Relaxed structures: P-4m2 AlInAs2(100) [zincblende (110)] on Pnnm OsSb2(010)

3 cells of AlInAs2(100) on 4 of OsSb2(010), with [001] along [100]; the film is strained by +3.9% and +0.9% in the plane and −1.2% along its normal. The learned potential PET-MAD placed the film on the substrate, for up to three pairs of terminations. DFT then relaxed up to 6 Å on each side of the interface, with the rest of the substrate held and the rest of the film rigid, and the same atoms of each slab alone.

The interface (18 Al, 36 As, 18 In, 28 Os and 56 Sb atoms), relaxed in r2SCAN+rVV10:
156
Lattice="0 5.95 0 -12.9023 0 0 0 0 60.48" pbc="T T F"
Sb -11.293 4.148 7.025
Sb -8.068 4.148 7.025
Sb -4.842 4.148 7.025
Sb -1.617 4.148 7.025
Os -9.679 5.864 8.261
Os -6.453 5.864 8.261
Os -3.227 5.864 8.261
Os -0.002 5.864 8.261
Sb -11.291 1.901 8.979
Sb -8.066 1.901 8.979
Sb -4.84 1.901 8.979
Sb -1.615 1.901 8.979
Sb -9.679 4.85 10.555
Sb -6.453 4.85 10.555
Sb -3.227 4.85 10.555
Sb -0.002 4.85 10.555
Os -11.293 2.957 11.459
Os -8.067 2.957 11.459
Os -4.841 2.957 11.459
Os -1.616 2.957 11.459
Sb -9.677 1.079 12.413
Sb -6.451 1.079 12.413
Sb -3.226 1.079 12.413
Sb 0 1.079 12.413
Sb -11.29 4.054 13.868
Sb -8.064 4.054 13.868
Sb -4.838 4.054 13.868
Sb -1.613 4.054 13.868
Os -9.677 0 14.816
Os -6.451 0 14.816
Os -3.226 0 14.816
Os 0 0 14.816
Sb -11.29 1.896 15.764
Sb -8.064 1.896 15.764
Sb -4.838 1.896 15.764
Sb -1.613 1.896 15.764
Sb -9.677 4.871 17.22
Sb -6.451 4.871 17.22
Sb -3.226 4.871 17.22
Sb 0 4.871 17.22
Os -11.29 2.975 18.168
Os -8.064 2.975 18.168
Os -4.838 2.975 18.168
Os -1.613 2.975 18.168
Sb -9.677 1.079 19.116
Sb -6.451 1.079 19.116
Sb -3.226 1.079 19.116
Sb 0 1.079 19.116
Sb -11.29 4.054 20.571
Sb -8.064 4.054 20.571
Sb -4.838 4.054 20.571
Sb -1.613 4.054 20.571
Os -9.677 0 21.519
Os -6.451 0 21.519
Os -3.226 0 21.519
Os 0 0 21.519
Sb -11.29 1.896 22.467
Sb -8.064 1.896 22.467
Sb -4.838 1.896 22.467
Sb -1.613 1.896 22.467
Sb -9.677 4.871 23.923
Sb -6.451 4.871 23.923
Sb -3.226 4.871 23.923
Sb 0 4.871 23.923
Os -11.302 2.971 24.855
Os -8.052 2.971 24.855
Os -4.835 2.989 24.883
Os -1.616 2.988 24.882
Sb -9.677 1.086 25.771
Sb -6.441 1.079 25.831
Sb -0.01 1.078 25.831
Sb -3.226 1.086 25.854
Sb -11.278 4.043 27.241
Sb -8.076 4.045 27.241
Sb -4.861 4.106 27.3
Sb -1.59 4.104 27.297
Os -9.678 0.031 28.071
Os -12.774 0.039 28.235
Os -6.579 0.04 28.234
Os -3.224 0.056 28.298
Sb -8.155 1.924 29.149
Sb -4.919 1.905 29.128
Sb -1.53 1.907 29.129
Sb -11.2 1.923 29.153
As -12.021 5.047 30.603
As -7.322 5.048 30.605
As -3.223 5.05 30.69
Al -9.669 3.773 30.869
Al -5.261 3.686 31.135
Al -1.184 3.688 31.134
In -11.828 0.748 32.726
In -7.517 0.747 32.728
In -3.221 0.684 32.834
As -9.672 2.351 32.903
As -5.353 2.251 33.072
As -1.09 2.253 33.072
As -3.221 5.03 34.933
As -11.806 5.083 34.871
As -7.54 5.083 34.872
Al -9.673 3.732 34.957
Al -5.393 3.749 35.003
Al -1.05 3.75 35.003
In -11.823 0.745 36.99
In -7.522 0.745 36.99
In -3.221 0.745 36.99
As -9.673 2.314 36.99
As -5.372 2.314 36.99
As -1.071 2.314 36.99
Al -9.672 3.716 39.036
Al -5.372 3.716 39.036
Al -1.071 3.716 39.036
As -11.823 5.041 39.035
As -7.522 5.041 39.035
As -3.222 5.041 39.035
In -11.823 0.745 41.08
In -7.522 0.745 41.08
In -3.221 0.745 41.08
As -9.673 2.314 41.081
As -5.372 2.314 41.081
As -1.071 2.314 41.081
Al -9.672 3.716 43.126
Al -5.372 3.716 43.126
Al -1.071 3.716 43.126
As -11.823 5.041 43.126
As -7.522 5.041 43.126
As -3.222 5.041 43.126
In -11.823 0.745 45.171
In -7.522 0.745 45.171
In -3.221 0.745 45.171
As -9.673 2.314 45.172
As -5.372 2.314 45.172
As -1.071 2.314 45.172
Al -9.672 3.716 47.217
Al -5.372 3.716 47.217
Al -1.071 3.716 47.217
As -11.823 5.041 47.216
As -7.522 5.041 47.216
As -3.222 5.041 47.216
In -11.818 0.757 49.24
In -7.517 0.757 49.24
In -3.217 0.757 49.24
As -9.669 2.346 49.271
As -5.368 2.346 49.271
As -1.068 2.346 49.271
As -11.822 5.039 51.324
As -7.521 5.039 51.324
As -3.221 5.039 51.324
Al -9.671 3.723 51.365
Al -5.37 3.723 51.365
Al -1.069 3.723 51.365
In -11.826 1.181 52.874
In -7.526 1.181 52.874
In -3.225 1.181 52.874
As -9.676 2.517 53.506
As -5.375 2.517 53.506
As -1.074 2.517 53.506

The strained slab of P-4m2 AlInAs2(100) [zincblende (110)] alone (18 Al, 36 As and 18 In atoms), relaxed in r2SCAN+rVV10:
72
Lattice="0 5.95 0 -12.9023 0 0 0 0 36" pbc="T T F"
As -11.821 5.165 6.528
As -7.52 5.164 6.528
As -3.219 5.164 6.528
Al -9.671 4.116 7.264
Al -5.37 4.116 7.264
Al -1.069 4.116 7.264
In -11.82 0.715 8.723
In -7.519 0.715 8.723
In -3.218 0.715 8.723
As -9.67 2.282 8.877
As -5.369 2.282 8.877
As -1.068 2.282 8.877
Al -9.671 3.719 10.911
Al -5.37 3.719 10.911
Al -1.07 3.719 10.911
As -11.822 5.06 10.856
As -7.521 5.06 10.856
As -3.22 5.06 10.856
In -11.822 0.742 12.933
In -7.521 0.742 12.933
In -3.221 0.742 12.933
As -9.672 2.31 12.934
As -5.372 2.31 12.934
As -1.071 2.31 12.934
Al -9.672 3.712 14.979
Al -5.371 3.712 14.979
Al -1.071 3.712 14.979
As -11.823 5.037 14.979
As -7.522 5.037 14.979
As -3.221 5.037 14.979
In -11.822 0.742 17.024
In -7.521 0.742 17.024
In -3.221 0.742 17.024
As -9.672 2.31 17.025
As -5.372 2.31 17.025
As -1.071 2.31 17.025
Al -9.672 3.712 19.07
Al -5.371 3.712 19.07
Al -1.071 3.712 19.07
As -11.823 5.037 19.069
As -7.522 5.037 19.069
As -3.221 5.037 19.069
In -11.822 0.742 21.115
In -7.521 0.742 21.115
In -3.221 0.742 21.115
As -9.672 2.31 21.115
As -5.372 2.31 21.115
As -1.071 2.31 21.115
Al -9.672 3.712 23.161
Al -5.371 3.712 23.161
Al -1.071 3.712 23.161
As -11.823 5.037 23.16
As -7.522 5.037 23.16
As -3.221 5.037 23.16
In -11.818 0.753 25.183
In -7.517 0.753 25.183
In -3.216 0.753 25.183
As -9.669 2.342 25.214
As -5.368 2.342 25.214
As -1.067 2.342 25.214
Al -9.671 3.719 27.308
Al -5.37 3.719 27.308
Al -1.069 3.719 27.308
As -11.822 5.035 27.268
As -7.521 5.035 27.268
As -3.22 5.035 27.268
In -11.826 1.177 28.818
In -7.525 1.177 28.818
In -3.224 1.177 28.818
As -9.675 2.513 29.449
As -5.375 2.513 29.449
As -1.074 2.513 29.449

The interface (18 Al, 36 As, 18 In, 28 Os and 56 Sb atoms), relaxed in r2SCAN+rVV10:
156
Lattice="0 5.95 0 -12.9023 0 0 0 0 60.48" pbc="T T F"
Sb -11.293 4.148 6.908
Sb -8.068 4.148 6.908
Sb -4.842 4.148 6.908
Sb -1.617 4.148 6.908
Os -9.679 5.864 8.145
Os -6.453 5.864 8.145
Os -3.227 5.864 8.145
Os -0.002 5.864 8.145
Sb -11.291 1.901 8.863
Sb -8.066 1.901 8.863
Sb -4.84 1.901 8.863
Sb -1.615 1.901 8.863
Sb -9.679 4.85 10.439
Sb -6.453 4.85 10.439
Sb -3.227 4.85 10.439
Sb -0.002 4.85 10.439
Os -11.293 2.957 11.343
Os -8.067 2.957 11.343
Os -4.841 2.957 11.343
Os -1.616 2.957 11.343
Sb -9.677 1.079 12.297
Sb -6.451 1.079 12.297
Sb -3.226 1.079 12.297
Sb 0 1.079 12.297
Sb -11.29 4.054 13.752
Sb -8.064 4.054 13.752
Sb -4.838 4.054 13.752
Sb -1.613 4.054 13.752
Os -9.677 0 14.7
Os -6.451 0 14.7
Os -3.226 0 14.7
Os 0 0 14.7
Sb -11.29 1.896 15.648
Sb -8.064 1.896 15.648
Sb -4.838 1.896 15.648
Sb -1.613 1.896 15.648
Sb -9.677 4.871 17.104
Sb -6.451 4.871 17.104
Sb -3.226 4.871 17.104
Sb 0 4.871 17.104
Os -11.29 2.975 18.052
Os -8.064 2.975 18.052
Os -4.838 2.975 18.052
Os -1.613 2.975 18.052
Sb -9.677 1.079 19
Sb -6.451 1.079 19
Sb -3.226 1.079 19
Sb 0 1.079 19
Sb -11.29 4.054 20.455
Sb -8.064 4.054 20.455
Sb -4.838 4.054 20.455
Sb -1.613 4.054 20.455
Os -9.677 0 21.403
Os -6.451 0 21.403
Os -3.226 0 21.403
Os 0 0 21.403
Sb -11.29 1.896 22.351
Sb -8.064 1.896 22.351
Sb -4.838 1.896 22.351
Sb -1.613 1.896 22.351
Sb -9.677 4.871 23.807
Sb -6.451 4.871 23.807
Sb -3.226 4.871 23.807
Sb 0 4.871 23.807
Os -4.832 2.97 24.734
Os -11.286 2.993 24.773
Os -8.076 2.982 24.754
Os -1.607 2.985 24.765
Sb -12.898 1.09 25.724
Sb -9.684 1.092 25.715
Sb -6.443 1.088 25.659
Sb -3.225 1.076 25.683
Sb -8.053 4.126 27.117
Sb -4.867 3.982 27.155
Sb -11.275 4.125 27.195
Sb -1.643 4.121 27.164
Os -6.398 0.039 27.965
Os -3.351 5.934 28.049
Os -9.607 0.055 28.149
Os -0.005 0.033 28.159
Sb -7.936 1.929 28.917
Sb -1.736 1.852 28.92
Sb -11.266 1.89 28.999
Sb -4.869 1.868 29.161
In -4.025 4.92 30.485
In -9.225 4.932 30.6
In -0.172 4.912 30.613
As -7.04 3.356 30.954
As -2.155 3.114 31.173
As -11.15 3.155 31.243
As -4.674 0.305 32.746
Al -6.875 1.7 32.836
As -8.986 0.329 32.885
As -0.339 0.26 32.937
Al -2.474 1.55 33.03
Al -11.13 1.578 33.098
As -6.783 3.01 34.939
In -8.911 4.597 34.914
In -4.675 4.635 34.872
As -2.536 3.035 34.988
As -11.083 3.062 35.035
In -0.36 4.547 34.957
As -8.954 0.281 36.995
As -4.653 0.281 36.995
As -0.352 0.281 36.995
Al -11.104 1.605 36.996
Al -6.803 1.605 36.996
Al -2.502 1.605 36.996
As -11.104 3.007 39.041
As -6.803 3.007 39.041
As -2.503 3.007 39.041
In -8.953 4.575 39.041
In -4.652 4.575 39.041
In -0.351 4.575 39.041
As -8.954 0.281 41.086
As -4.653 0.281 41.086
As -0.352 0.281 41.086
Al -11.104 1.605 41.087
Al -6.803 1.605 41.087
Al -2.502 1.605 41.087
As -11.104 3.007 43.132
As -6.803 3.007 43.132
As -2.503 3.007 43.132
In -8.953 4.575 43.132
In -4.652 4.575 43.132
In -0.351 4.575 43.132
As -8.954 0.281 45.177
As -4.653 0.281 45.177
As -0.352 0.281 45.177
Al -11.104 1.605 45.178
Al -6.803 1.605 45.178
Al -2.502 1.605 45.178
As -11.104 3.007 47.223
As -6.803 3.007 47.223
As -2.503 3.007 47.223
In -8.953 4.575 47.222
In -4.652 4.575 47.222
In -0.351 4.575 47.222
Al -11.104 1.593 49.245
Al -6.803 1.593 49.245
Al -2.502 1.593 49.245
As -8.954 0.264 49.289
As -4.653 0.264 49.289
As -0.352 0.264 49.289
As -11.103 3.035 51.27
As -6.803 3.035 51.27
As -2.502 3.035 51.27
In -8.951 4.605 51.417
In -4.651 4.605 51.417
In -0.35 4.605 51.417
Al -11.108 1.224 52.9
Al -6.807 1.224 52.9
Al -2.506 1.224 52.9
As -8.959 0.163 53.606
As -4.658 0.163 53.606
As -0.357 0.163 53.606

The strained slab of P-4m2 AlInAs2(100) [zincblende (110)] alone (18 Al, 36 As and 18 In atoms), relaxed in r2SCAN+rVV10:
72
Lattice="0 5.95 0 -12.9023 0 0 0 0 36" pbc="T T F"
As -11.07 2.862 6.549
As -6.77 2.863 6.549
As -2.469 2.862 6.549
In -8.92 4.194 7.175
In -4.619 4.194 7.175
In -0.319 4.194 7.175
As -8.918 0.337 8.724
As -4.618 0.337 8.724
As -0.317 0.337 8.724
Al -11.069 1.665 8.693
Al -6.768 1.665 8.693
Al -2.467 1.665 8.693
As -11.068 3.033 10.789
As -6.767 3.033 10.789
As -2.466 3.033 10.789
In -8.918 4.615 10.803
In -4.617 4.615 10.803
In -0.316 4.615 10.803
As -8.919 0.329 12.839
As -4.618 0.329 12.839
As -0.318 0.329 12.839
Al -11.069 1.654 12.84
Al -6.768 1.654 12.84
Al -2.468 1.654 12.84
As -11.07 3.055 14.885
As -6.769 3.055 14.885
As -2.468 3.055 14.885
In -8.919 4.624 14.885
In -4.618 4.624 14.885
In -0.317 4.624 14.885
As -8.919 0.329 16.93
As -4.618 0.329 16.93
As -0.318 0.329 16.93
Al -11.069 1.654 16.931
Al -6.768 1.654 16.931
Al -2.468 1.654 16.931
As -11.07 3.055 18.976
As -6.769 3.055 18.976
As -2.468 3.055 18.976
In -8.919 4.624 18.976
In -4.618 4.624 18.976
In -0.317 4.624 18.976
As -8.919 0.329 21.021
As -4.618 0.329 21.021
As -0.318 0.329 21.021
Al -11.069 1.654 21.021
Al -6.768 1.654 21.021
Al -2.468 1.654 21.021
As -11.07 3.055 23.067
As -6.769 3.055 23.067
As -2.468 3.055 23.067
In -8.919 4.624 23.066
In -4.618 4.624 23.066
In -0.317 4.624 23.066
As -8.919 0.313 25.133
As -4.619 0.313 25.133
As -0.318 0.313 25.133
Al -11.069 1.642 25.089
Al -6.768 1.642 25.089
Al -2.468 1.642 25.089
As -11.069 3.084 27.114
As -6.768 3.084 27.114
As -2.468 3.084 27.114
In -8.917 4.653 27.26
In -4.616 4.653 27.26
In -0.315 4.653 27.26
Al -11.074 1.273 28.744
Al -6.773 1.273 28.744
Al -2.472 1.273 28.744
As -8.924 0.212 29.45
As -4.624 0.212 29.45
As -0.323 0.212 29.45
